Relaxed structures: amorphous SiO2/HfO2 with an oxide layer of 75% Mo and 25% Sm

Each slab has the added oxide between SiO2 below and HfO2 above. Learned potentials melted, quenched and relaxed it. DFT then relaxed only its middle, for up to 12 steps.

A slab (Hf24Mo6O117Si24Sm2), relaxed in r2SCAN:
173
Lattice="10.5 0 0 0 10.5 0 0 0 30" pbc="T T F"
O 5.556 5.339 5.05
O 2.915 6.08 5.077
O 3.831 10.454 5.089
O 4.749 7.971 5.171
O 6.627 9.704 5.193
O 1.243 9.675 5.324
O 7.293 3.114 5.602
Si 4.431 6.442 5.555
O 9.223 9.119 5.592
Si 5.069 9.499 5.629
O 1.045 4.351 5.711
O 0.517 7.113 5.709
Si 2.395 0.167 5.888
O 1.891 1.73 5.942
O 9.864 2.401 6.013
Si 6.113 4.17 6.048
Si 1.555 5.878 5.966
Si 0.204 8.68 6.101
Si 7.862 9.688 6.27
Si 0.844 2.901 6.447
O 4.822 3.277 6.521
Si 8.362 2.306 6.58
O 8.015 0.734 6.759
O 4.457 6.346 7.169
O 5.171 9.845 7.228
O 6.718 4.893 7.387
O 2.683 10.059 7.374
O 1.917 5.953 7.547
O 7.599 8.615 7.485
O 0.293 8.938 7.708
Si 4.509 2.993 8.1
O 8.348 3.036 8.05
O 0.941 3.118 8.06
Si 3.371 5.82 8.232
Si 4.021 10.445 8.21
O 3.85 1.557 8.299
Si 7.117 3.914 8.631
O 3.652 4.265 8.65
O 5.898 2.908 8.957
Si 8.044 8.303 9.004
O 9.46 7.46 9.197
Si 10.291 8.883 9.204
O 8.838 9.719 9.5
O 4.162 9.724 9.625
Si 0.831 2.942 9.723
O 3.084 6.495 9.664
O 7.408 4.843 9.922
O 6.965 7.506 9.887
O 0.959 9.389 10.143
O 1.555 1.506 10.224
O 9.839 2.796 10.222
O 1.691 4.191 10.407
Si 2.186 5.688 10.807
Si 7.263 6.183 10.838
Si 1.387 0.156 11.092
O 0.83 6.527 11.111
Si 4.203 9.78 11.248
Sm 8.541 1.358 11.396
O 5.251 0.446 11.619
O 8.631 6.378 11.672
O 5.939 6.049 11.784
O 4.523 8.304 11.824
O 2.756 10.228 11.81
O 3.26 5.849 12.03
O 0.215 0.17 12.225
Si 10.153 6.595 12.223
Si 4.565 6.774 12.34
O 8.316 9.874 12.47
O 6.991 2.019 12.769
Si 5.479 1.522 12.855
O 10.281 8.061 12.904
O 9.695 2.561 12.967
O 4.608 2.845 13.024
Si 9.74 9.575 13.038
O 10.48 5.446 13.316
Mo 9.518 3.962 13.986
O 7.825 4.49 13.969
O 4.703 6.682 13.961
O 5.151 0.522 14.17
Sm 5.609 4.249 14.425
O 9.887 9.968 14.652
O 3.09 4.205 14.928
O 2.286 6.874 15.329
O 10.006 3.463 15.516
Mo 4.002 7.162 15.793
O 4.719 8.883 15.821
O 4.9 2.428 15.887
O 7.472 7.175 15.907
Mo 5.129 0.287 15.997
O 1.929 1.895 15.997
Mo 3.155 3.057 16.212
O 4.921 5.807 16.314
O 10.111 6.036 16.377
Mo 10.257 9.928 16.431
O 6.708 0.295 16.518
O 1.441 9.359 16.538
O 7.451 4.585 16.645
Mo 8.297 6.053 16.884
Hf 1.083 7.27 17.012
O 9.614 8.407 17.124
O 9.636 0.842 17.174
O 4.014 0.617 17.397
O 3.217 7.444 17.55
O 3.065 4.04 17.74
O 8.215 6.552 18.681
O 7.513 2.261 18.903
O 0.594 6.8 18.881
O 10.398 2.56 19.121
O 5.451 6.158 19.118
O 0.17 9.751 19.117
O 5.46 9.631 19.158
O 8.148 9.705 19.198
Hf 9.024 1.137 19.337
O 4.826 2.699 19.398
Hf 4.316 7.912 19.41
Hf 4.117 0.746 19.503
Hf 4.059 4.615 19.505
Hf 9.348 8.129 19.481
O 2.994 9.38 19.872
O 3.095 6.527 20.209
O 2.355 1.254 20.334
O 2.323 4.237 20.385
Hf 6.617 2.712 20.606
Hf 0.959 2.78 20.678
O 7.691 4.408 20.716
Hf 1.235 6.059 20.727
Hf 6.787 6.096 20.724
Hf 6.773 9.697 20.75
Hf 1.284 9.949 20.714
O 7.932 7.859 20.927
O 7.788 0.992 21.038
O 0.224 7.986 21.131
O 5.249 0.815 21.167
O 10.432 0.954 21.206
O 5.202 4.544 21.196
O 10.495 4.554 21.235
O 5.337 7.966 21.176
O 1.192 2.713 22.847
O 6.442 2.713 22.845
O 1.194 6.213 22.849
O 6.444 6.215 22.847
O 6.444 9.711 22.848
O 1.196 9.708 22.852
O 3.916 2.721 23.041
O 9.165 2.712 23.039
O 3.914 6.224 23.043
O 9.166 6.216 23.043
O 3.916 9.718 23.043
O 9.168 9.712 23.042
Hf 5.031 0.969 23.329
Hf 10.282 0.963 23.33
Hf 5.031 4.472 23.329
Hf 10.281 4.464 23.33
Hf 5.033 7.97 23.331
Hf 10.285 7.964 23.334
Hf 2.445 2.719 24.431
Hf 7.693 2.712 24.43
Hf 2.445 6.22 24.435
Hf 7.696 6.214 24.432
Hf 2.448 9.717 24.436
Hf 7.697 9.712 24.432
O 1.15 0.969 24.805
O 6.398 0.967 24.804
O 1.149 4.47 24.805
O 6.399 4.468 24.803
O 1.154 7.964 24.81
O 6.404 7.965 24.805
O 3.592 0.971 24.854
O 8.841 0.963 24.854
O 3.592 4.471 24.855
O 8.841 4.461 24.853
O 3.597 7.971 24.862
O 8.846 7.965 24.86

A slab (Hf24Mo6O117Si24Sm2), relaxed in r2SCAN:
173
Lattice="10.5 0 0 0 10.5 0 0 0 30" pbc="T T F"
O 7.792 6.409 5.043
O 9.318 0.576 5.157
O 4.4 3.028 5.233
O 6.5 4.325 5.196
O 5.131 6.697 5.151
O 0.735 9.336 5.181
O 9.634 3.344 5.327
O 1.735 3.892 5.418
O 2.828 7.731 5.44
O 7.236 1.981 5.482
O 10.344 5.91 5.534
Si 6.416 5.857 5.618
Si 8.843 1.992 5.817
Si 5.953 2.95 5.798
O 9.013 8.357 5.797
Si 0.259 4.372 5.938
Si 9.833 9.723 5.893
Si 9.035 6.769 5.999
Si 2.049 9.017 6.038
Si 3.193 3.701 6.147
O 2.794 10.474 6.146
Si 3.943 6.858 6.254
O 3.531 5.275 6.628
O 6.294 5.914 7.247
O 3.059 2.506 7.269
O 9.304 1.963 7.386
O 5.747 2.725 7.387
Si 2.815 0.906 7.498
O 4.352 7.884 7.49
O 1.593 8.544 7.521
O 9.842 10.011 7.493
O 0.318 4.396 7.565
O 8.743 6.346 7.571
Si 10.226 0.905 8.22
O 1.346 0.961 8.189
Si 7.461 5.685 8.349
O 3.918 0.04 8.384
O 7.516 4.09 8.666
Si 4.294 8.962 8.751
Si 6.27 3.048 8.869
O 1.543 6.371 8.946
Si 0.647 5.027 8.999
Si 1.635 7.988 9.022
O 5.704 8.943 9.546
O 9.796 1.106 9.736
O 6.812 1.766 9.692
O 4.995 3.636 9.717
O 7.037 6.345 9.746
O 3.063 8.405 9.675
O 1.414 3.859 9.822
O 0.411 8.666 9.81
O 9.854 5.423 9.924
O 8.307 8.869 10.403
Si 6.722 8.977 10.825
Si 9.82 8.78 10.994
Si 9.866 1.213 11.336
Si 6.852 1.481 11.306
Si 4.802 3.734 11.342
Si 1.49 3.599 11.413
Si 6.815 6.135 11.351
Si 9.801 5.799 11.51
O 6.519 10.412 11.56
O 3.142 3.71 11.729
O 5.566 5.147 11.71
O 8.399 1.76 11.813
O 0.616 2.234 11.752
O 10.057 7.38 11.833
O 6.468 7.672 11.797
O 10.107 10.162 11.829
O 5.697 2.482 11.942
O 8.243 5.543 11.944
O 0.622 4.898 12.13
O 3.655 9.927 12.753
O 2.277 7.751 13.926
O 1.192 0.129 14.119
Mo 2.7 9.484 14.073
O 1.9 3.07 14.24
O 4.409 4.483 14.19
Sm 2.27 5.469 14.336
O 8.024 4.401 14.873
O 7.498 0.183 15.011
Mo 1.018 1.768 15.039
O 9.909 2.27 15.219
O 0.298 5.181 15.277
O 3.54 9.944 15.544
O 5.567 2.243 15.826
Mo 4.944 3.878 15.77
Mo 9.191 4.844 16.028
O 3.44 6.347 16.129
O 6.814 8.131 16.058
Mo 7.265 9.828 16.446
O 1.727 1.457 16.621
O 3.487 3.558 16.682
O 5.921 5.047 16.732
O 8.635 6.372 16.756
Sm 3.945 1.175 17.298
O 8.746 9.811 17.431
O 9.146 3.805 17.491
O 5.813 10.332 17.453
Hf 6.749 6.742 17.594
Mo 3.174 6.545 17.861
O 1.713 5.498 18.033
O 2.445 8.119 18.144
O 4.958 7.458 18.312
O 3.914 5.209 19.093
O 7.12 5.349 19.084
O 7.405 7.977 19.106
O 3.678 10.276 19.225
O 0.257 0.178 19.315
O 3.814 2.598 19.277
O 0.113 8.107 19.348
O 0.283 3.106 19.449
O 7.148 2.819 19.471
Hf 8.853 3.969 19.547
Hf 2.109 4.06 19.605
Hf 5.582 9.318 19.598
Hf 9.048 9.474 19.609
O 7.244 10.455 19.555
Hf 1.776 9.39 19.718
Hf 5.535 4.156 19.871
O 9.115 5.642 20.615
O 1.542 5.48 20.725
Hf 0.257 1.58 20.902
Hf 7.241 6.763 20.915
Hf 3.733 1.39 20.974
Hf 7.216 1.41 20.978
Hf 0.237 6.899 20.973
O 5.414 0.296 21.081
O 1.97 0.398 21.132
O 9.066 0.403 21.126
O 5.78 8.189 21.203
O 2.105 2.897 21.322
O 8.972 2.896 21.312
O 5.843 5.401 21.268
O 1.82 8.248 21.311
O 8.923 8.172 21.338
O 5.433 2.793 21.386
O 0.258 1.744 23.036
O 3.755 1.745 23.036
O 7.256 1.745 23.038
O 0.258 6.995 23.028
O 3.758 6.996 23.028
O 7.259 6.996 23.03
O 0.258 4.271 23.226
O 3.754 4.27 23.223
O 7.256 4.272 23.226
O 0.257 9.522 23.226
O 3.762 9.524 23.225
O 7.261 9.525 23.222
Hf 2.006 3.153 23.518
Hf 5.505 3.156 23.515
Hf 9.006 3.156 23.517
Hf 2.01 8.408 23.509
Hf 5.511 8.408 23.509
Hf 9.008 8.407 23.512
Hf 0.258 0.49 24.62
Hf 3.76 0.491 24.619
Hf 7.259 0.491 24.619
Hf 0.259 5.743 24.613
Hf 3.757 5.743 24.611
Hf 7.257 5.744 24.613
O 2.005 1.784 24.994
O 5.503 1.788 24.992
O 9.009 1.786 24.992
O 2.008 4.594 25.043
O 5.505 4.598 25.037
O 9.006 4.596 25.041
O 2.006 7.036 24.981
O 5.508 7.039 24.983
O 9.01 7.037 24.985
O 2.01 9.841 25.039
O 5.513 9.844 25.041
O 9.006 9.842 25.044

A slab (Hf24Mo6O117Si24Sm2), relaxed in r2SCAN:
173
Lattice="10.5 0 0 0 10.5 0 0 0 31" pbc="T T F"
O 3.676 7.601 5.445
O 3.082 10.198 5.579
O 2.122 2.226 5.741
O 2.661 4.949 5.735
O 5.307 5.463 5.66
O 0.123 4.007 5.937
Si 3.829 6.07 6.042
O 5.762 9.239 5.952
Si 4.127 9.036 6.124
O 0.396 0.261 6.17
O 7.866 4.524 6.194
O 7.292 7.121 6.185
O 8.358 9.813 6.249
Si 1.979 0.696 6.317
O 8.884 2.026 6.295
Si 1.704 3.715 6.298
Si 6.698 5.622 6.541
Si 9.169 3.607 6.619
Si 7.172 8.71 6.618
Si 9.377 0.523 6.747
O 3.804 6.419 7.625
O 4.008 9.13 7.741
O 2.336 0.606 7.912
O 1.901 3.538 7.901
O 6.119 5.39 8.093
O 9.402 3.874 8.204
O 7.287 8.563 8.252
O 9.405 0.626 8.374
O 8.967 6.445 8.488
Si 3.455 10.267 8.736
Si 4.685 5.792 8.816
Si 9.754 5.168 9.109
O 0.86 5.498 9.161
Si 8.414 7.812 9.162
O 4.608 0.813 9.259
Si 2.036 4.371 9.277
O 3.635 4.67 9.408
O 9.624 8.817 9.48
Si 9.463 10.402 9.824
O 2.871 9.513 10.05
O 4.931 6.686 10.14
O 7.673 7.393 10.513
O 8.037 0.209 10.593
O 9.303 4.914 10.625
O 1.584 3.657 10.661
Si 4.595 1.29 10.787
O 0.131 0.228 10.908
O 3.03 1.641 11.001
O 5.588 2.528 11.091
Si 3.39 9.5 11.593
Si 4.663 6.787 11.744
O 4.744 10.418 11.677
Si 2.145 2.686 11.803
O 3.651 7.993 12.04
Si 7.517 7.456 12.105
Si 7.791 0.065 12.2
Si 8.958 4.84 12.19
O 7.822 3.666 12.26
Si 6.507 2.755 12.441
O 4.04 5.496 12.459
O 6.04 7 12.517
O 7.598 9.004 12.549
O 10.486 8.561 12.595
O 2.259 10.097 12.598
O 0.911 2.118 12.723
O 8.488 6.306 12.723
O 6.804 1.204 12.81
Mo 0.418 10.159 12.785
O 9.133 0.535 12.966
O 3.082 3.279 12.951
O 10.256 4.443 13.089
O 5.605 3.544 13.528
Si 4.177 4.295 13.51
Si 0.283 3.131 13.887
O 9.566 2.458 14.619
O 0.173 10.427 14.611
O 1.453 3.426 14.993
O 7.707 10.027 14.956
O 3.801 4.677 15.062
Mo 8.892 0.697 15.177
O 3.631 9.856 15.29
O 7.412 2.039 15.643
O 6.985 4.975 16.232
Mo 2.772 3.66 16.299
O 2.484 7.498 16.372
O 5.383 8.004 16.439
O 3.571 2.22 16.544
Mo 3.787 8.792 16.585
Mo 7.752 3.456 16.727
O 9.206 0.579 16.913
O 9.389 3.761 17.049
O 1.19 1.687 17.349
O 1.55 4.353 17.511
O 3.975 4.633 17.823
Sm 5.744 6.194 17.783
O 0.343 9.437 17.877
Hf 2.224 6.269 17.986
O 3.717 9.775 18.125
Mo 0.186 0.685 18.278
O 7.025 3.118 18.339
O 3.876 7.234 18.585
O 0.63 6.898 18.763
O 9.726 1.884 19.378
O 1.316 0.248 19.736
O 6.029 7.609 19.75
Hf 0.292 8.569 19.833
Sm 0.569 3.77 19.907
O 5.831 5.072 19.863
O 8.949 7.472 19.888
Hf 4.209 8.785 19.899
Hf 3.988 4 20.024
O 9.012 4.692 20.047
O 2.399 5.365 19.964
O 9.177 9.993 19.963
O 5.901 10.104 19.999
O 2.648 2.586 20.33
Hf 7.315 3.647 20.308
O 2.258 8.357 20.378
Hf 7.545 8.8 20.447
O 5.378 2.607 20.587
Hf 9.39 0.92 21.437
O 7.691 2.056 21.416
Hf 5.846 0.907 21.486
Hf 2.031 0.992 21.473
Hf 9.214 6.181 21.479
Hf 5.771 6.329 21.54
O 0.408 2.223 21.643
Hf 2.175 6.604 21.579
O 0.32 7.462 21.633
O 4.147 7.508 21.635
O 3.931 0.016 21.732
O 4.073 4.889 21.896
O 0.518 5.019 21.906
O 7.464 7.435 21.931
O 7.37 4.87 21.988
O 7.521 10.148 22.008
O 0.479 10.156 22.015
O 2.23 0.836 23.614
O 5.73 0.839 23.609
O 9.221 0.838 23.611
O 2.232 6.087 23.619
O 5.734 6.09 23.62
O 9.223 6.088 23.622
O 2.234 3.559 23.807
O 5.731 3.562 23.813
O 9.229 3.562 23.81
O 2.233 8.809 23.81
O 5.736 8.808 23.813
O 9.232 8.808 23.81
Hf 0.482 4.675 24.099
Hf 3.983 4.675 24.101
Hf 7.48 4.678 24.104
Hf 0.481 9.923 24.096
Hf 3.985 9.922 24.094
Hf 7.482 9.924 24.094
Hf 2.232 2.086 25.197
Hf 5.731 2.084 25.197
Hf 9.228 2.087 25.196
Hf 2.233 7.338 25.202
Hf 5.734 7.337 25.207
Hf 9.231 7.339 25.206
O 0.474 0.791 25.567
O 3.984 0.788 25.567
O 7.477 0.791 25.568
O 0.483 3.231 25.619
O 3.979 3.231 25.626
O 7.48 3.233 25.627
O 0.483 6.041 25.574
O 3.982 6.041 25.576
O 7.479 6.041 25.584
O 0.483 8.484 25.625
O 3.983 8.483 25.624
O 7.485 8.486 25.629

A slab (Hf24Mo6O117Si24Sm2), relaxed in r2SCAN:
173
Lattice="10.5 0 0 0 10.5 0 0 0 31" pbc="T T F"
O 2.317 4.683 5.443
O 4.77 3.497 5.636
O 10.159 4.002 5.605
O 4.715 6.122 5.713
O 7.372 3.883 5.995
Si 3.841 4.795 6.035
O 1.594 2.268 6.216
Si 1.159 3.825 6.231
O 6.919 7.622 6.247
O 6.469 1.469 6.468
Si 6.066 3.047 6.519
O 2.811 0.039 6.589
Si 8.874 3.632 6.557
O 8.157 9.908 6.59
Si 5.41 7.195 6.723
O 4.389 8.449 6.791
O 8.982 2.022 6.85
O 9.612 7.793 7.003
Si 7.846 0.887 7.146
Si 8.081 8.376 7.131
Si 2.26 1.358 7.365
Si 3.17 9.232 7.482
O 3.602 4.779 7.634
O 1.856 8.238 7.649
O 1.033 4.197 7.818
O 8.996 4.578 7.879
O 5.712 3.369 8.091
Si 0.318 7.854 8.124
O 3.384 2.216 8.178
O 5.585 6.609 8.238
O 1.217 0.791 8.468
Si 4.162 3.597 8.577
O 7.768 0.681 8.731
Si 10.361 4.846 8.732
O 7.567 8.204 8.69
O 0.245 6.421 8.898
O 3.718 9.927 8.858
O 10.392 9.069 9.101
Si 6.661 7.086 9.408
Si 0.461 10.491 9.638
O 4.012 4.001 10.12
O 10.374 4.035 10.121
O 7.657 6.032 10.169
Si 8.163 0.852 10.299
O 9.806 0.885 10.308
Si 3.204 9.808 10.414
O 5.867 7.815 10.593
O 1.653 10.158 10.661
O 7.393 2.015 11.04
O 3.41 8.305 10.967
O 1.84 5.335 11.215
O 7.846 9.972 11.191
O 3.918 0.358 11.45
Si 3.36 4.829 11.357
Si 0.383 4.644 11.531
O 4.364 6.002 11.736
Si 4.686 7.588 11.654
Si 8.085 5.853 11.765
O 9.698 5.622 11.973
O 10.252 8.849 12.174
O 7.188 4.738 12.421
O 3.406 3.667 12.527
O 7.885 7.311 12.519
Mo 8.63 9 12.549
Sm 6.133 2.9 12.601
O 0.734 3.516 12.655
Si 3.376 0.301 13.011
O 5.149 8.196 13.074
O 2.27 1.436 13.261
Si 2.108 3.024 13.347
O 2.889 9.362 13.603
O 4.778 0.27 13.884
O 8.539 9.828 14.081
Si 4.43 9.115 14.227
O 7.271 2.167 14.324
O 3.52 6.087 14.465
O 5.215 3.893 14.758
O 2.296 3.492 14.882
O 10.358 7.933 15.236
Mo 3.736 4.655 15.328
O 4.648 8.631 15.697
Mo 7.3 2.71 16.025
O 7.83 4.351 16.252
Sm 9.503 9.897 16.315
O 0.569 5.405 16.579
Mo 0.55 7.11 16.631
O 2.288 7.512 16.564
O 8.58 1.696 16.76
O 7.561 9.336 17.003
O 5.931 2.44 17.081
O 3.786 4.989 17.061
O 8.764 6.58 17.073
O 2.756 10.411 17.119
O 0.329 0.929 17.473
Hf 3.638 8.738 17.491
O 0.033 8.413 17.932
O 6.139 5.453 18.01
O 5.248 10.406 17.974
Mo 7.886 5.541 18.137
Si 6.438 9.31 18.103
Hf 2.136 1.313 18.312
O 5.482 7.968 18.376
O 3.76 2.523 18.621
Hf 9.533 1.878 18.756
O 0.872 2.962 18.932
O 8.591 4.023 18.852
Hf 4.33 4.496 19.031
Hf 5.617 1.633 19.165
O 2.615 8.091 19.198
O 7.615 1.491 19.349
O 2.395 4.805 19.621
O 7.962 6.69 19.647
O 7.006 9.376 19.627
O 9.688 0.039 19.681
O 2.009 0.128 19.898
O 5.892 3.512 19.947
Hf 0.577 8.943 19.909
O 4.547 6.056 20.33
O 0.489 6.936 20.331
Hf 6.005 7.524 20.416
O 4.764 0.782 20.696
O 9.737 2.511 20.722
Mo 0.935 3.772 20.69
Hf 2.634 6.796 20.859
Hf 7.914 3.444 21.116
Hf 8.156 10.289 21.067
O 9.813 4.779 21.222
O 4.404 8.413 21.202
O 9.57 8.736 21.313
Hf 3.412 10.078 21.326
Hf 9.145 6.711 21.398
O 1.717 2.443 21.46
O 7.301 5.322 21.693
O 1.837 8.67 21.679
O 7.301 1.603 21.785
O 1.742 5.138 21.788
O 7.117 8.504 21.787
O 3.088 10.409 23.348
O 3.086 3.411 23.353
O 8.337 3.408 23.356
O 3.081 6.918 23.351
O 8.334 6.907 23.355
O 8.339 10.402 23.356
O 0.561 3.411 23.544
O 5.813 3.409 23.55
O 0.557 6.912 23.544
O 5.808 6.91 23.547
O 0.562 10.41 23.543
O 5.813 10.409 23.549
Hf 1.678 1.66 23.834
Hf 6.928 1.659 23.842
Hf 1.675 5.163 23.835
Hf 6.925 5.161 23.84
Hf 1.677 8.661 23.832
Hf 6.927 8.659 23.84
Hf 4.341 3.408 24.937
Hf 9.593 3.408 24.937
Hf 4.338 6.911 24.935
Hf 9.591 6.909 24.936
Hf 4.341 10.408 24.934
Hf 9.596 10.406 24.936
O 3.05 1.662 25.305
O 8.302 1.661 25.311
O 3.046 5.165 25.306
O 8.3 5.161 25.31
O 3.048 8.665 25.306
O 8.3 8.658 25.313
O 0.242 1.658 25.357
O 5.49 1.659 25.363
O 0.24 5.16 25.36
O 5.486 5.16 25.363
O 0.242 8.66 25.359
O 5.489 8.657 25.362

A slab (Hf24Mo6O117Si24Sm2), relaxed in r2SCAN:
173
Lattice="10.5 0 0 0 10.5 0 0 0 31" pbc="T T F"
O 1.498 8.148 5.473
O 4.139 8.991 5.603
O 9.318 9.075 5.575
O 6.758 9.815 5.843
O 3.448 6.298 5.893
Si 2.994 7.885 6.076
Si 0.307 8.926 6.264
O 0.81 10.486 6.367
Si 5.265 9.789 6.529
Si 8.231 9.89 6.501
O 5.073 0.924 6.703
O 8.931 0.849 6.893
O 4.364 3.748 6.934
O 0.397 2.699 7.145
Si 3.603 5.219 7.154
Si 0.012 1.104 7.256
Si 4.455 2.186 7.54
O 2.082 4.79 7.584
O 2.952 1.601 7.739
O 2.825 8.132 7.684
O 10.45 8.149 7.683
O 5.263 8.869 7.906
O 8.076 9.159 7.934
Si 1.056 3.74 8.254
O 4.382 6.175 8.262
O 8.307 6.559 8.354
Si 4.171 7.804 8.542
Si 9.045 8.014 8.512
O 0.596 0.721 8.754
O 5.297 2.321 8.939
Si 2.056 1.378 9.072
O 6.665 4.502 9.055
O 10.365 4.466 9.061
O 1.81 2.937 9.473
Si 7.54 5.758 9.556
Si 6.314 3.127 9.883
O 4.097 8.28 10.05
O 9.177 8.426 10.107
O 2.635 0.536 10.304
O 7.493 2.159 10.402
O 6.525 6.716 10.378
Si 9.964 4.399 10.618
O 8.597 5.26 10.694
O 9.729 2.897 11.132
O 5.536 3.671 11.206
O 0.601 5.187 11.447
O 2.467 7.162 11.611
Si 3.759 8.132 11.607
Si 8.805 9.038 11.585
O 8.563 0.175 11.651
Si 8.518 1.913 11.746
Si 2.78 0.52 11.917
Si 6.483 6.932 11.991
O 7.574 8.137 12.238
O 3.603 1.88 12.273
Si 1.793 5.86 12.275
O 3.47 9.595 12.253
O 5.014 7.488 12.39
O 2.974 4.766 12.454
O 10.091 8.579 12.533
Si 6.159 3.883 12.681
O 1.411 0.586 12.805
O 6.647 5.467 12.77
O 7.395 2.759 12.875
Si 3.303 3.284 13.055
O 9.643 1.827 13.243
O 1.078 6.51 13.605
Si 0.725 1.746 13.716
O 1.799 2.985 13.691
O 4.845 3.588 13.686
Si 0.033 7.712 13.809
O 9.202 7.122 14.58
O 8.444 4.337 14.986
O 0.493 8.726 15.03
Sm 8.487 2.017 15.223
O 0.363 1.597 15.308
O 6.778 6.461 15.393
O 8.398 10.058 15.446
O 6.269 1.953 15.571
Mo 8.326 5.906 15.729
O 3.393 2.414 15.794
Mo 9.552 9.007 16.201
O 2.17 0.022 16.371
Mo 4.942 2.741 16.413
O 10.389 5.436 16.613
O 5.303 4.547 16.665
O 8.77 7.686 17.11
O 4.738 9.831 17.165
Hf 0.775 1.354 17.299
O 9.272 2.107 17.534
O 7.829 5.172 17.459
O 10.243 9.991 17.459
Mo 3.145 9.925 17.736
O 1.375 3.212 17.924
O 5.49 7.095 17.935
O 5.048 2.191 18.084
Mo 6.111 5.523 18.106
O 2.292 8.367 18.055
Mo 0.575 4.97 18.153
O 2.09 5.702 18.368
O 2.417 0.961 18.621
O 5.1 4.635 19.306
O 10.111 6.124 19.295
O 0.16 1.137 19.57
O 7.168 1.155 19.618
Hf 8.868 2.238 19.58
O 7.155 6.392 19.669
O 7.422 3.718 19.759
O 10.496 3.769 19.785
O 3.768 9.543 19.83
O 0.131 8.791 19.945
O 7.276 8.945 19.905
O 3.788 6.94 20.009
Hf 1.729 2.432 20.09
Hf 5.686 2.542 20.062
Hf 8.9 7.701 20.117
Hf 2.1 7.959 20.09
Hf 5.531 7.8 20.299
O 3.682 2.473 20.413
Sm 3.693 5.096 21.238
O 1.575 6.373 21.2
Hf 0.125 10.322 21.331
Hf 7.241 10.408 21.338
O 8.966 1.044 21.37
Hf 0.046 5.084 21.42
Hf 7.249 5.061 21.398
Hf 3.697 0.193 21.485
O 1.814 1.031 21.536
O 5.527 1.075 21.51
O 8.918 6.385 21.592
O 1.732 3.765 21.734
O 5.674 6.395 21.679
O 5.649 3.746 21.794
O 8.939 9.026 21.835
O 2.029 9.076 21.803
O 5.431 9.105 21.846
O 8.922 3.81 21.895
O 0.205 4.94 23.498
O 3.705 4.936 23.501
O 7.187 4.939 23.503
O 0.204 10.191 23.504
O 3.689 10.183 23.498
O 7.209 10.185 23.503
O 0.199 2.417 23.701
O 3.698 2.407 23.685
O 7.194 2.413 23.691
O 0.204 7.663 23.691
O 3.702 7.659 23.693
O 7.205 7.663 23.701
Hf 1.952 3.53 23.982
Hf 5.444 3.532 23.986
Hf 8.946 3.528 23.984
Hf 1.953 8.781 23.984
Hf 5.452 8.774 23.982
Hf 8.956 8.782 23.99
Hf 0.2 0.944 25.087
Hf 3.696 0.943 25.079
Hf 7.197 0.946 25.081
Hf 0.204 6.196 25.081
Hf 3.701 6.192 25.085
Hf 7.2 6.192 25.087
O 8.949 4.903 25.45
O 5.446 10.152 25.446
O 1.953 2.095 25.51
O 5.444 2.093 25.51
O 8.942 2.093 25.509
O 1.953 4.903 25.453
O 5.446 4.9 25.464
O 1.951 7.345 25.511
O 5.451 7.342 25.512
O 8.956 7.343 25.513
O 1.948 10.152 25.459
O 8.954 10.154 25.461
